Relaxed structures: I-42d CuBS2(103) on P6322 BaAl2O4(0001)

2 cells of CuBS2(103) on 4 of BaAl2O4(0001), with [010] along [11-20]; the film is strained by +4.2% and +3.0% in the plane and −2.6% along its normal. The learned potential PET-MAD placed the film on the substrate, for up to three pairs of terminations. DFT then relaxed up to 6 Å on each side of the interface, with the rest of the substrate held and the rest of the film rigid, and the same atoms of each slab alone.

The interface (40 Al, 28 B, 20 Ba, 28 Cu, 80 O and 56 S atoms), relaxed in r2SCAN+rVV10:
252
Lattice="5.1834 0 0 0 17.9559 0 0 0 53.76" pbc="T T F"
O 2.599 1.495 7.229
O 0.008 5.984 7.229
O 2.599 10.473 7.229
O 0.008 14.962 7.229
Ba 5.179 -0.001 7.488
Ba 2.587 4.488 7.488
Ba 5.179 8.977 7.488
Ba 2.587 13.466 7.488
Al 2.592 1.497 8.959
Al 0 5.986 8.959
Al 2.592 10.475 8.959
Al 0 14.964 8.959
O 3.359 0.008 9.544
O 0.914 1.577 9.535
O 3.496 2.91 9.54
O 0.767 4.497 9.544
O 3.506 6.067 9.535
O 0.904 7.398 9.54
O 3.359 8.986 9.544
O 0.914 10.555 9.535
O 3.496 11.887 9.54
O 0.767 13.475 9.544
O 3.506 15.044 9.535
O 0.904 16.376 9.54
Al 5.182 2.993 10.018
Al 2.591 7.482 10.018
Al 5.182 11.971 10.018
Al 2.591 16.46 10.018
Ba 5.183 0.001 11.758
O 0 2.989 11.759
Ba 2.591 4.49 11.758
O 2.592 7.478 11.759
Ba 5.183 8.979 11.758
O 0 11.967 11.759
Ba 2.591 13.468 11.758
O 2.592 16.456 11.759
Al 0 2.993 13.499
Al 2.592 7.482 13.499
Al 0 11.971 13.499
Al 2.592 16.459 13.499
O 1.823 0 13.977
O 4.272 1.579 13.977
O 1.68 2.91 13.977
O 4.415 4.489 13.977
O 1.68 6.068 13.977
O 4.272 7.399 13.977
O 1.823 8.978 13.977
O 4.272 10.556 13.977
O 1.68 11.888 13.977
O 4.415 13.467 13.977
O 1.68 15.046 13.977
O 4.272 16.377 13.977
Al 2.592 1.496 14.454
Al 0 5.985 14.454
Al 2.592 10.474 14.454
Al 0 14.963 14.454
Ba 0 0 16.194
O 2.592 1.496 16.194
Ba 2.592 4.489 16.194
O 0 5.985 16.194
Ba 0 8.978 16.194
O 2.592 10.474 16.194
Ba 2.592 13.467 16.194
O 0 14.963 16.194
Al 2.592 1.496 17.933
Al 0 5.985 17.933
Al 2.592 10.474 17.933
Al 0 14.963 17.933
O 3.361 0 18.41
O 0.911 1.579 18.41
O 3.503 2.91 18.41
O 0.769 4.489 18.41
O 3.503 6.068 18.41
O 0.911 7.399 18.41
O 3.361 8.978 18.41
O 0.911 10.556 18.41
O 3.503 11.888 18.41
O 0.769 13.467 18.41
O 3.503 15.046 18.41
O 0.911 16.377 18.41
Al 0 2.993 18.888
Al 2.592 7.482 18.888
Al 0 11.971 18.888
Al 2.592 16.459 18.888
Ba 0 0 20.627
O 0 2.993 20.627
Ba 2.592 4.489 20.627
O 2.592 7.482 20.627
Ba 0 8.978 20.627
O 0 11.971 20.627
Ba 2.592 13.467 20.627
O 2.592 16.459 20.627
Al 0 2.993 22.366
Al 2.592 7.482 22.366
Al 0 11.971 22.366
Al 2.592 16.459 22.366
O 1.823 0 22.844
O 4.272 1.579 22.844
O 1.68 2.91 22.844
O 4.415 4.489 22.844
O 1.68 6.068 22.844
O 4.272 7.399 22.844
O 1.823 8.978 22.844
O 4.272 10.556 22.844
O 1.68 11.888 22.844
O 4.415 13.467 22.844
O 1.68 15.046 22.844
O 4.272 16.377 22.844
Al 0.02 5.978 23.336
Al 2.594 10.477 23.328
Al 5.172 14.97 23.326
Al 2.571 1.492 23.366
Ba 0.048 8.973 24.981
Ba 2.761 13.432 25.02
O 4.844 15.102 25.044
Ba 0.017 17.904 24.967
O 2.353 1.375 25.124
Ba 2.631 4.501 25.069
O 0.228 5.982 25.067
O 2.615 10.482 25.071
O 1.684 16.024 26.511
Al 0.315 14.945 26.645
Al 0.114 6.015 26.816
Al 2.696 10.519 26.82
O 0.86 13.31 26.771
Al 2.658 1.471 26.862
O 3.774 2.802 26.873
O 3.563 6.173 26.94
O 3.51 9.027 27.229
O 1.07 7.452 27.282
O 1.007 10.515 27.306
O 3.658 11.872 27.298
O 3.578 0.037 27.366
O 0.807 4.542 27.426
Al 2.768 7.517 27.625
Al 0.155 12.002 27.613
O 1.11 1.669 27.748
Al 2.913 16.403 27.659
Al 0.034 3.057 27.75
O 4.23 15.272 27.818
Cu 0.161 8.979 28.418
Cu 5.175 0.215 28.854
S 1.454 16.497 29.485
S 4.108 7.132 29.58
Cu 5.007 14.782 29.678
S 0.798 12.659 29.831
S 3.791 3.571 29.871
Cu 2.671 5.513 30.16
S 0.641 9.584 30.543
S 3.554 0.558 30.598
B 2.927 2.264 30.785
B 0.02 11.314 30.789
B 4.803 7.915 31.107
B 2.393 16.899 31.055
S 3.691 15.445 31.403
S 1.075 6.491 31.502
Cu 2.385 13.54 31.548
Cu 5.031 4.564 31.565
S 1.49 2.757 31.923
S 3.861 11.759 31.994
Cu 5.058 1.115 32.214
Cu 2.252 10.075 32.156
S 1.128 17.162 32.519
S 3.606 8.225 32.555
B 2.353 6.742 32.929
B 4.982 15.705 32.861
S 3.369 5.05 33.208
S 0.768 14.003 33.158
B 4.913 12.352 33.55
B 2.382 3.376 33.56
S 3.693 1.936 33.953
S 1.045 10.914 33.95
Cu 2.45 0.022 34.23
Cu 5.02 8.989 34.215
S 3.96 16.233 34.449
S 1.337 7.262 34.491
Cu 5 5.573 34.741
Cu 2.408 14.551 34.741
S 1.069 3.649 34.985
S 3.66 12.627 34.985
B 4.954 2.209 35.402
B 2.362 11.187 35.402
S 0.749 0.512 35.72
S 3.341 9.49 35.72
B 2.358 7.794 36.039
B 4.95 16.771 36.039
S 3.66 6.356 36.455
S 1.068 15.334 36.455
Cu 2.407 4.433 36.7
Cu 4.998 13.411 36.7
S 3.931 2.706 36.973
S 1.339 11.684 36.973
Cu 2.408 0.981 37.245
Cu 5 9.959 37.245
S 1.069 8.035 37.489
S 3.66 17.013 37.489
B 4.954 6.594 37.906
B 2.362 15.572 37.906
S 0.749 4.898 38.224
S 3.341 13.876 38.224
B 4.95 3.201 38.542
B 2.358 12.179 38.542
S 1.068 1.764 38.959
S 3.66 10.742 38.959
Cu 2.407 8.819 39.204
Cu 4.998 17.797 39.204
S 3.931 7.091 39.477
S 1.339 16.069 39.477
Cu 2.408 5.367 39.748
Cu 5 14.345 39.748
S 3.66 3.443 39.992
S 1.069 12.421 39.992
B 2.362 2.002 40.41
B 4.954 10.98 40.41
S 3.341 0.306 40.728
S 0.749 9.284 40.728
B 4.95 7.587 41.046
B 2.358 16.565 41.046
S 1.056 6.148 41.453
S 3.648 15.126 41.453
Cu 4.972 4.242 41.699
Cu 2.38 13.22 41.699
S 1.339 2.544 41.967
S 3.931 11.522 41.967
Cu 4.986 0.85 42.352
Cu 2.394 9.828 42.352
S 3.648 7.849 42.478
S 1.057 16.827 42.478
B 2.336 6.413 42.887
B 4.928 15.391 42.887
S 3.345 4.741 43.24
S 0.753 13.719 43.24
B 2.328 3.124 43.534
B 4.919 12.102 43.534
S 3.537 1.562 44.022
S 0.945 10.54 44.022
Cu 4.964 8.554 44.219
Cu 2.372 17.532 44.219
S 1.411 6.953 44.477
S 4.002 15.93 44.477
B 5.179 1.688 44.804
B 2.587 10.666 44.804
Cu 4.889 5.179 44.921
Cu 2.298 14.157 44.921
S 1.012 3.259 44.955
S 3.604 12.237 44.955
B 2.84 7.467 45.611
B 0.248 16.445 45.611
S 0.747 0.301 45.798
S 3.338 9.279 45.798
S 3.789 6.347 46.542
S 1.197 15.325 46.542

The strained slab of I-42d CuBS2(103) alone (28 B, 28 Cu and 56 S atoms), relaxed in r2SCAN+rVV10:
112
Lattice="5.1834 0 0 0 17.9559 0 0 0 30.24" pbc="T T F"
S 4.171 7.478 6.522
S 1.579 16.456 6.522
S 3.663 3.655 6.95
Cu 2.53 8.825 6.893
S 1.071 12.633 6.95
Cu 5.122 17.803 6.893
Cu 2.926 5.746 7.249
Cu 0.334 14.724 7.249
S 3.384 0.661 7.839
S 0.792 9.64 7.839
B 2.793 2.44 7.91
B 0.202 11.418 7.91
B 4.931 7.892 8.181
B 2.339 16.87 8.181
S 1.129 6.47 8.575
S 3.72 15.448 8.575
Cu 4.971 4.581 8.686
Cu 2.38 13.559 8.686
S 1.398 2.826 9.108
S 3.99 11.804 9.108
Cu 5.067 1.099 9.371
Cu 2.475 10.077 9.372
S 3.722 8.163 9.691
S 1.131 17.141 9.691
B 2.394 6.731 10.051
B 4.986 15.709 10.051
S 3.39 5.043 10.365
S 0.798 14.021 10.365
B 2.385 3.383 10.713
B 4.977 12.361 10.713
S 3.701 1.938 11.111
S 1.11 10.916 11.111
Cu 2.466 0.021 11.385
Cu 5.058 8.999 11.385
S 1.38 7.262 11.626
S 3.972 16.239 11.626
Cu 5.033 5.57 11.901
Cu 2.441 14.548 11.901
S 1.101 3.646 12.145
S 3.693 12.624 12.145
B 4.987 2.206 12.562
B 2.395 11.184 12.562
S 0.782 0.509 12.88
S 3.373 9.487 12.88
B 2.391 7.791 13.199
B 4.983 16.769 13.199
S 3.693 6.353 13.615
S 1.101 15.331 13.615
Cu 2.44 4.43 13.86
Cu 5.031 13.408 13.86
S 3.963 2.703 14.133
S 1.372 11.681 14.133
Cu 2.441 0.978 14.404
Cu 5.033 9.956 14.404
S 1.101 8.032 14.648
S 3.693 17.01 14.648
B 4.987 6.591 15.066
B 2.395 15.569 15.066
S 0.782 4.895 15.384
S 3.373 13.873 15.384
B 4.983 3.199 15.702
B 2.391 12.176 15.702
S 1.101 1.761 16.119
S 3.693 10.739 16.119
Cu 2.44 8.816 16.364
Cu 5.031 17.794 16.364
S 3.963 7.089 16.637
S 1.372 16.067 16.637
Cu 2.441 5.364 16.908
Cu 5.033 14.342 16.908
S 3.693 3.44 17.152
S 1.101 12.418 17.152
B 2.395 1.999 17.57
B 4.987 10.977 17.57
S 3.373 0.303 17.888
S 0.782 9.281 17.888
B 4.983 7.584 18.206
B 2.391 16.562 18.206
S 1.089 6.145 18.613
S 3.681 15.123 18.613
Cu 5.005 4.239 18.859
Cu 2.413 13.217 18.859
S 1.372 2.541 19.127
S 3.964 11.519 19.127
Cu 5.019 0.847 19.512
Cu 2.427 9.825 19.512
S 3.681 7.846 19.638
S 1.089 16.824 19.638
B 2.369 6.41 20.047
B 4.961 15.388 20.047
S 3.378 4.738 20.4
S 0.786 13.716 20.4
B 2.361 3.121 20.694
B 4.952 12.099 20.694
S 3.57 1.559 21.182
S 0.978 10.537 21.182
Cu 4.997 8.551 21.379
Cu 2.405 17.529 21.379
S 1.443 6.95 21.637
S 4.035 15.928 21.637
B 0.029 1.685 21.964
B 2.62 10.663 21.964
S 1.045 3.256 22.115
Cu 4.922 5.176 22.081
S 3.637 12.234 22.115
Cu 2.33 14.154 22.081
B 2.873 7.464 22.771
B 0.281 16.442 22.771
S 0.78 0.298 22.958
S 3.371 9.276 22.958
S 3.822 6.344 23.702
S 1.23 15.322 23.702

The interface (40 Al, 28 B, 20 Ba, 28 Cu, 80 O and 56 S atoms), relaxed in r2SCAN+rVV10:
252
Lattice="5.1834 0 0 0 17.9559 0 0 0 53.76" pbc="T T F"
Al 2.585 1.495 7.206
Al 5.177 5.984 7.206
Al 2.585 10.473 7.206
Al 5.177 14.962 7.206
O 3.333 0.004 7.424
O 0.919 1.592 7.417
O 3.5 2.888 7.436
O 0.742 4.493 7.424
O 3.511 6.081 7.417
O 0.908 7.376 7.436
O 3.333 8.982 7.424
O 0.919 10.57 7.417
O 3.5 11.865 7.436
O 0.742 13.471 7.424
O 3.511 15.059 7.417
O 0.908 16.354 7.436
Al 5.178 2.991 7.857
Al 2.587 7.48 7.857
Al 5.178 11.969 7.857
Al 2.587 16.458 7.857
Ba 5.179 -0.001 9.59
O 0.004 2.99 9.606
Ba 2.587 4.488 9.59
O 2.596 7.479 9.606
Ba 5.179 8.977 9.59
O 0.004 11.967 9.606
Ba 2.587 13.466 9.59
O 2.596 16.456 9.606
Al 0 2.993 11.345
Al 2.592 7.482 11.345
Al 0 11.971 11.345
Al 2.592 16.459 11.345
O 1.823 0 11.822
O 4.272 1.579 11.822
O 1.68 2.91 11.822
O 4.415 4.489 11.822
O 1.68 6.068 11.822
O 4.272 7.399 11.822
O 1.823 8.978 11.822
O 4.272 10.556 11.822
O 1.68 11.888 11.822
O 4.415 13.467 11.822
O 1.68 15.046 11.822
O 4.272 16.377 11.822
Al 2.592 1.496 12.3
Al 0 5.985 12.3
Al 2.592 10.474 12.3
Al 0 14.963 12.3
Ba 0 0 14.039
O 2.592 1.496 14.039
Ba 2.592 4.489 14.039
O 0 5.985 14.039
Ba 0 8.978 14.039
O 2.592 10.474 14.039
Ba 2.592 13.467 14.039
O 0 14.963 14.039
Al 2.592 1.496 15.778
Al 0 5.985 15.778
Al 2.592 10.474 15.778
Al 0 14.963 15.778
O 3.361 0 16.256
O 0.911 1.579 16.256
O 3.503 2.91 16.256
O 0.769 4.489 16.256
O 3.503 6.068 16.256
O 0.911 7.399 16.256
O 3.361 8.978 16.256
O 0.911 10.556 16.256
O 3.503 11.888 16.256
O 0.769 13.467 16.256
O 3.503 15.046 16.256
O 0.911 16.377 16.256
Al 0 2.993 16.733
Al 2.592 7.482 16.733
Al 0 11.971 16.733
Al 2.592 16.459 16.733
Ba 0 0 18.472
O 0 2.993 18.472
Ba 2.592 4.489 18.472
O 2.592 7.482 18.472
Ba 0 8.978 18.472
O 0 11.971 18.472
Ba 2.592 13.467 18.472
O 2.592 16.459 18.472
Al 0 2.993 20.212
Al 2.592 7.482 20.212
Al 0 11.971 20.212
Al 2.592 16.459 20.212
O 1.823 0 20.689
O 4.272 1.579 20.689
O 1.68 2.91 20.689
O 4.415 4.489 20.689
O 1.68 6.068 20.689
O 4.272 7.399 20.689
O 1.823 8.978 20.689
O 4.272 10.556 20.689
O 1.68 11.888 20.689
O 4.415 13.467 20.689
O 1.68 15.046 20.689
O 4.272 16.377 20.689
Al 2.592 1.496 21.166
Al 0 5.985 21.166
Al 2.592 10.474 21.166
Al 0 14.963 21.166
O 2.509 1.48 22.902
Ba 2.619 4.503 22.9
O 0.117 6.065 22.925
Ba 0.033 8.959 22.875
O 2.603 10.306 22.876
Ba 2.582 13.513 22.886
O 5.066 14.996 22.924
Ba 0.007 17.949 22.911
Al 2.606 1.486 24.637
Al 2.637 10.438 24.587
Al 0.108 6.021 24.685
Al 5.154 14.978 24.683
O 3.546 11.909 24.87
O 3.565 2.907 24.996
O 0.783 13.457 25.035
O 0.827 4.475 25.114
O 3.581 6.085 25.068
O 0.967 10.569 25.055
O 0.93 16.375 25.1
O 3.387 17.932 25.067
O 3.436 9.03 25.233
O 0.97 1.602 25.253
O 1.048 7.363 25.337
O 3.531 15.078 25.364
Al 5.18 11.959 25.517
Al 0.005 3.015 25.648
Al 2.557 16.515 25.734
Al 2.766 7.487 25.76
Ba 2.673 4.508 27.122
Ba 2.594 13.087 27.079
Ba 5.09 0.056 27.231
O 5.048 11.846 27.235
Ba 0.096 9.225 27.299
O 4.93 3.073 27.375
O 2.393 16.905 27.438
O 3.088 7.413 27.475
Cu 4.069 6.794 28.975
Cu 1.969 16.19 29.146
Cu 0.223 3.506 29.215
S 0.697 5.659 29.454
S 3.478 14.534 29.569
S 2.946 10.663 29.781
S 0.821 1.489 29.963
Cu 2.327 12.74 30.32
S 0.332 16.559 30.643
S 2.694 7.715 30.707
B 2.081 9.44 30.79
B 4.971 0.364 30.904
B 1.576 6.068 31.099
B 4.368 14.98 31.127
Cu 1.445 3.04 31.435
S 2.966 4.696 31.389
S 0.493 13.535 31.516
Cu 4.345 11.63 31.56
S 3.507 0.874 31.944
S 0.712 9.91 31.987
Cu 4.299 8.239 32.25
Cu 1.847 17.211 32.254
S 0.364 6.359 32.562
S 3.113 15.293 32.594
B 4.23 4.918 32.89
B 1.777 13.854 32.947
S 0.08 3.247 33.228
S 2.747 12.141 33.218
B 4.328 1.531 33.566
B 1.714 10.495 33.592
S 0.485 0.101 33.979
S 3.01 9.058 33.995
Cu 1.765 7.132 34.242
Cu 4.428 16.155 34.282
S 3.267 5.43 34.498
S 0.737 14.384 34.502
Cu 1.775 3.725 34.77
Cu 4.367 12.703 34.77
S 3.027 1.801 35.014
S 0.435 10.779 35.014
B 1.729 0.361 35.431
B 4.321 9.339 35.431
S 0.116 7.642 35.749
S 2.707 16.62 35.749
B 4.317 5.946 36.068
B 1.725 14.924 36.068
S 0.435 4.508 36.484
S 3.027 13.486 36.484
Cu 4.365 2.585 36.729
Cu 1.774 11.563 36.729
S 0.706 0.858 37.002
S 3.297 9.836 37.002
Cu 1.775 8.111 37.273
Cu 4.367 17.089 37.273
S 3.027 6.187 37.517
S 0.435 15.165 37.517
B 1.729 4.746 37.935
B 4.321 13.724 37.935
S 2.707 3.05 38.253
S 0.116 12.028 38.253
B 1.725 1.353 38.572
B 4.317 10.331 38.572
S 0.435 8.894 38.987
S 3.027 17.872 38.987
Cu 4.365 6.971 39.233
Cu 1.774 15.949 39.233
S 0.706 5.243 39.506
S 3.297 14.221 39.506
Cu 4.367 3.519 39.777
Cu 1.775 12.496 39.777
S 0.435 1.595 40.021
S 3.027 10.573 40.021
B 4.321 0.154 40.439
B 1.729 9.132 40.439
S 2.707 7.436 40.757
S 0.116 16.414 40.757
B 1.725 5.739 41.075
B 4.317 14.717 41.075
S 3.015 4.3 41.482
S 0.423 13.278 41.482
Cu 1.747 2.394 41.728
Cu 4.339 11.372 41.728
S 3.298 0.696 41.996
S 0.706 9.674 41.996
Cu 4.353 7.98 42.381
Cu 1.761 16.958 42.381
S 0.423 6.001 42.507
S 3.015 14.979 42.507
B 4.295 4.565 42.916
B 1.703 13.543 42.916
S 0.12 2.893 43.269
S 2.712 11.871 43.269
B 4.286 1.276 43.563
B 1.694 10.254 43.563
S 2.904 8.691 44.051
S 0.312 17.669 44.051
Cu 1.739 6.706 44.248
Cu 4.331 15.684 44.248
S 3.369 5.105 44.506
S 0.777 14.082 44.506
B 4.546 8.818 44.833
B 1.954 17.796 44.833
Cu 1.664 3.331 44.95
Cu 4.256 12.309 44.95
S 2.97 1.411 44.984
S 0.379 10.389 44.984
B 4.798 5.619 45.64
B 2.207 14.597 45.64
S 0.114 7.431 45.827
S 2.705 16.409 45.827
S 0.564 4.499 46.571
S 3.156 13.477 46.571

The interface (40 Al, 28 B, 20 Ba, 28 Cu, 80 O and 56 S atoms), relaxed in r2SCAN+rVV10:
252
Lattice="5.1834 0 0 0 17.9559 0 0 0 53.76" pbc="T T F"
O 2.599 1.495 7.357
O 0.008 5.984 7.357
O 2.599 10.473 7.357
O 0.008 14.962 7.357
Ba 5.179 -0.001 7.616
Ba 2.587 4.488 7.616
Ba 5.179 8.977 7.616
Ba 2.587 13.466 7.616
Al 2.592 1.497 9.087
Al 0 5.986 9.087
Al 2.592 10.475 9.087
Al 0 14.964 9.087
O 3.359 0.008 9.672
O 0.914 1.577 9.663
O 3.496 2.91 9.669
O 0.767 4.497 9.672
O 3.506 6.067 9.663
O 0.904 7.398 9.669
O 3.359 8.986 9.672
O 0.914 10.555 9.663
O 3.496 11.887 9.669
O 0.767 13.475 9.672
O 3.506 15.044 9.663
O 0.904 16.376 9.669
Al 5.182 2.993 10.146
Al 2.591 7.482 10.146
Al 5.182 11.971 10.146
Al 2.591 16.46 10.146
Ba 5.183 0.001 11.886
O 0 2.989 11.887
Ba 2.591 4.49 11.886
O 2.592 7.478 11.887
Ba 5.183 8.979 11.886
O 0 11.967 11.887
Ba 2.591 13.468 11.886
O 2.592 16.456 11.887
Al 0 2.993 13.628
Al 2.592 7.482 13.628
Al 0 11.971 13.628
Al 2.592 16.459 13.628
O 1.823 0 14.105
O 4.272 1.579 14.105
O 1.68 2.91 14.105
O 4.415 4.489 14.105
O 1.68 6.068 14.105
O 4.272 7.399 14.105
O 1.823 8.978 14.105
O 4.272 10.556 14.105
O 1.68 11.888 14.105
O 4.415 13.467 14.105
O 1.68 15.046 14.105
O 4.272 16.377 14.105
Al 2.592 1.496 14.582
Al 0 5.985 14.582
Al 2.592 10.474 14.582
Al 0 14.963 14.582
Ba 0 0 16.322
O 2.592 1.496 16.322
Ba 2.592 4.489 16.322
O 0 5.985 16.322
Ba 0 8.978 16.322
O 2.592 10.474 16.322
Ba 2.592 13.467 16.322
O 0 14.963 16.322
Al 2.592 1.496 18.061
Al 0 5.985 18.061
Al 2.592 10.474 18.061
Al 0 14.963 18.061
O 3.361 0 18.538
O 0.911 1.579 18.538
O 3.503 2.91 18.538
O 0.769 4.489 18.538
O 3.503 6.068 18.538
O 0.911 7.399 18.538
O 3.361 8.978 18.538
O 0.911 10.556 18.538
O 3.503 11.888 18.538
O 0.769 13.467 18.538
O 3.503 15.046 18.538
O 0.911 16.377 18.538
Al 0 2.993 19.016
Al 2.592 7.482 19.016
Al 0 11.971 19.016
Al 2.592 16.459 19.016
Ba 0 0 20.755
O 0 2.993 20.755
Ba 2.592 4.489 20.755
O 2.592 7.482 20.755
Ba 0 8.978 20.755
O 0 11.971 20.755
Ba 2.592 13.467 20.755
O 2.592 16.459 20.755
Al 0 2.993 22.494
Al 2.592 7.482 22.494
Al 0 11.971 22.494
Al 2.592 16.459 22.494
O 1.823 0 22.972
O 4.272 1.579 22.972
O 1.68 2.91 22.972
O 4.415 4.489 22.972
O 1.68 6.068 22.972
O 4.272 7.399 22.972
O 1.823 8.978 22.972
O 4.272 10.556 22.972
O 1.68 11.888 22.972
O 4.415 13.467 22.972
O 1.68 15.046 22.972
O 4.272 16.377 22.972
Al 2.6 1.488 23.458
Al 0.004 5.987 23.483
Al 2.581 10.492 23.498
Al 5.181 14.964 23.452
Ba 0.114 8.84 25.078
Ba 2.536 13.451 25.072
O 2.74 1.5 25.192
Ba 2.605 4.292 25.181
O 0.056 6.232 25.222
O 0.045 14.987 25.189
Ba 5.134 17.851 25.168
O 2.36 10.739 25.265
O 0.422 4.107 26.686
O 2.616 8.489 26.655
Al 2.845 10.177 26.842
Al 2.565 1.261 26.929
Al 5.045 5.742 26.908
Al 5.153 14.691 26.92
O 4.53 10.499 26.997
O 0.844 1.304 27.138
O 0.693 13.106 27.076
O 3.22 17.617 27.19
O 3.354 5.781 27.306
O 3.46 14.752 27.315
Al 5.158 2.714 27.567
Al 2.336 7.093 27.567
O 0.86 15.979 27.648
Al 2.532 16.137 27.595
O 3.475 2.505 27.692
Al 0.244 11.666 27.863
O 0.73 6.806 27.966
O 1.823 10.799 28.356
S 3.883 12.278 29.411
S 1.045 3.23 29.594
B 2.556 10.945 29.592
S 0.745 0.153 30.033
S 3.438 9.073 29.98
B 0.162 1.907 30.349
S 3.737 6.099 30.819
S 1.116 15.121 30.842
B 2.693 7.667 30.913
B 0.076 16.681 31.028
Cu 2.528 4.216 31.061
Cu 5.111 13.196 31.062
S 1.43 11.394 31.222
S 3.913 2.342 31.456
Cu 5.087 9.708 31.504
Cu 2.346 0.674 31.615
S 1.071 7.766 31.776
S 3.602 16.738 31.804
B 5.016 6.234 32.273
B 2.393 15.184 32.3
S 0.798 4.591 32.617
S 3.402 13.571 32.592
B 2.419 11.863 32.816
B 4.945 2.939 32.984
S 3.729 10.437 33.257
S 1.075 1.487 33.375
Cu 5.015 17.448 33.44
Cu 2.421 8.517 33.466
S 4.004 6.822 33.831
S 1.397 15.772 33.856
Cu 2.467 5.117 34.112
Cu 5.067 14.03 34.108
S 1.142 12.125 34.31
S 3.686 3.205 34.408
B 5.008 10.716 34.732
B 2.411 1.746 34.778
S 3.406 0.06 35.084
S 0.814 9.038 35.084
B 5.015 7.342 35.402
B 2.424 16.32 35.402
S 1.134 5.904 35.818
S 3.725 14.882 35.818
Cu 5.064 3.981 36.063
Cu 2.472 12.959 36.063
S 1.404 2.254 36.337
S 3.996 11.232 36.337
Cu 5.066 0.529 36.608
Cu 2.474 9.507 36.608
S 3.726 7.583 36.852
S 1.134 16.561 36.852
B 2.428 6.142 37.269
B 5.019 15.12 37.269
S 3.406 4.446 37.587
S 0.814 13.424 37.587
B 2.424 2.749 37.906
B 5.015 11.727 37.906
S 3.725 1.312 38.322
S 1.134 10.29 38.322
Cu 5.064 8.367 38.567
Cu 2.472 17.345 38.567
S 1.404 6.639 38.84
S 3.996 15.617 38.84
Cu 5.066 4.915 39.111
Cu 2.474 13.893 39.111
S 1.134 2.991 39.356
S 3.726 11.969 39.356
B 5.019 1.55 39.773
B 2.428 10.528 39.773
S 3.406 8.832 40.091
S 0.814 17.81 40.091
B 2.424 7.135 40.41
B 5.015 16.113 40.41
S 3.725 5.698 40.826
S 1.134 14.676 40.826
Cu 2.472 3.775 41.071
Cu 5.064 12.753 41.071
S 3.996 2.047 41.344
S 1.404 11.025 41.344
Cu 2.48 0.322 41.587
Cu 5.072 9.3 41.587
S 1.142 7.396 41.856
S 3.733 16.374 41.856
B 5.012 5.952 42.258
B 2.42 14.93 42.258
S 0.822 4.281 42.601
S 3.413 13.259 42.601
B 5.007 2.593 42.911
B 2.416 11.57 42.911
S 1.157 1.163 43.285
S 3.748 10.14 43.285
Cu 2.498 8.205 43.589
Cu 5.09 17.183 43.589
S 4.027 6.5 43.859
S 1.435 15.478 43.859
Cu 2.406 4.75 44.271
Cu 4.998 13.729 44.271
S 3.742 2.857 44.382
S 1.15 11.835 44.382
B 2.373 1.445 44.787
B 4.965 10.423 44.787
B 0.238 6.892 45.065
S 0.826 8.668 45.125
B 2.83 15.87 45.065
S 3.418 17.645 45.125
Cu 0.344 3.584 45.696
Cu 2.936 12.562 45.696
S 1.092 5.665 46.017
S 3.684 14.643 46.017
Cu 5.152 0.497 46.09
Cu 2.561 9.475 46.09
S 1.591 1.855 46.438
S 4.183 10.833 46.438

The strained slab of I-42d CuBS2(103) alone (28 B, 28 Cu and 56 S atoms), relaxed in r2SCAN+rVV10:
112
Lattice="5.1834 0 0 0 17.9559 0 0 0 30.24" pbc="T T F"
S 1.269 2.988 6.519
S 3.863 11.964 6.519
S 0.817 0.054 7.285
S 3.409 9.031 7.284
B 0.314 1.878 7.46
B 2.908 10.855 7.46
Cu 2.373 4.141 8.149
S 3.672 6.062 8.117
Cu 4.962 13.122 8.148
S 1.08 15.04 8.117
B 2.664 7.642 8.266
B 0.072 16.62 8.266
S 4.049 2.368 8.593
S 1.459 11.346 8.592
Cu 2.441 0.73 8.846
Cu 5.033 9.708 8.845
S 1.017 7.744 9.058
S 3.608 16.722 9.058
B 4.981 6.188 9.546
B 2.389 15.166 9.546
S 0.817 4.572 9.837
S 3.408 13.55 9.837
B 4.982 2.907 10.183
B 2.39 11.885 10.183
S 1.115 1.46 10.593
S 3.707 10.438 10.593
Cu 2.421 8.467 10.708
Cu 5.013 17.445 10.708
S 3.993 6.781 11.112
S 1.401 15.759 11.112
Cu 2.449 5.069 11.375
Cu 5.041 14.046 11.375
S 3.709 3.169 11.628
S 1.117 12.147 11.628
B 2.419 1.724 12.026
B 5.011 10.702 12.026
S 3.408 0.041 12.349
S 0.816 9.019 12.349
B 5.017 7.322 12.668
B 2.426 16.3 12.668
S 1.136 5.885 13.084
S 3.727 14.863 13.084
Cu 5.066 3.962 13.329
Cu 2.474 12.94 13.329
S 1.406 2.234 13.602
S 3.998 11.212 13.602
Cu 5.067 0.509 13.873
Cu 2.476 9.487 13.873
S 3.728 7.563 14.117
S 1.136 16.541 14.117
B 2.43 6.123 14.535
B 5.021 15.101 14.535
S 3.408 4.426 14.853
S 0.816 13.404 14.853
B 2.426 2.73 15.171
B 5.017 11.708 15.171
S 3.727 1.292 15.587
S 1.136 10.27 15.587
Cu 5.066 8.348 15.833
Cu 2.474 17.325 15.833
S 1.406 6.62 16.106
S 3.998 15.598 16.106
Cu 5.067 4.895 16.377
Cu 2.476 13.873 16.377
S 1.136 2.971 16.621
S 3.728 11.949 16.621
B 5.021 1.531 17.038
B 2.43 10.509 17.038
S 3.408 8.812 17.357
S 0.816 17.79 17.357
B 2.426 7.116 17.675
B 5.017 16.094 17.675
S 3.727 5.678 18.091
S 1.136 14.656 18.091
Cu 2.474 3.755 18.336
Cu 5.066 12.733 18.336
S 3.998 2.028 18.609
S 1.406 11.006 18.609
Cu 2.482 0.302 18.853
Cu 5.074 9.28 18.853
S 1.144 7.377 19.122
S 3.735 16.355 19.122
B 5.014 5.933 19.524
B 2.422 14.911 19.524
S 0.824 4.261 19.867
S 3.415 13.239 19.867
B 5.009 2.573 20.177
B 2.418 11.551 20.177
S 1.159 1.143 20.551
S 3.75 10.121 20.551
Cu 2.5 8.185 20.855
Cu 5.091 17.163 20.855
S 4.029 6.481 21.125
S 1.437 15.459 21.125
Cu 2.409 4.731 21.536
Cu 5 13.709 21.536
S 3.744 2.838 21.648
S 1.152 11.816 21.648
B 2.375 1.426 22.052
B 4.966 10.404 22.052
B 0.24 6.872 22.33
B 2.832 15.85 22.33
S 0.828 8.648 22.39
S 3.42 17.626 22.39
Cu 0.346 3.564 22.962
Cu 2.938 12.542 22.962
S 1.094 5.645 23.282
S 3.686 14.623 23.282
Cu 5.154 0.478 23.355
Cu 2.563 9.456 23.355
S 1.593 1.836 23.704
S 4.185 10.814 23.704
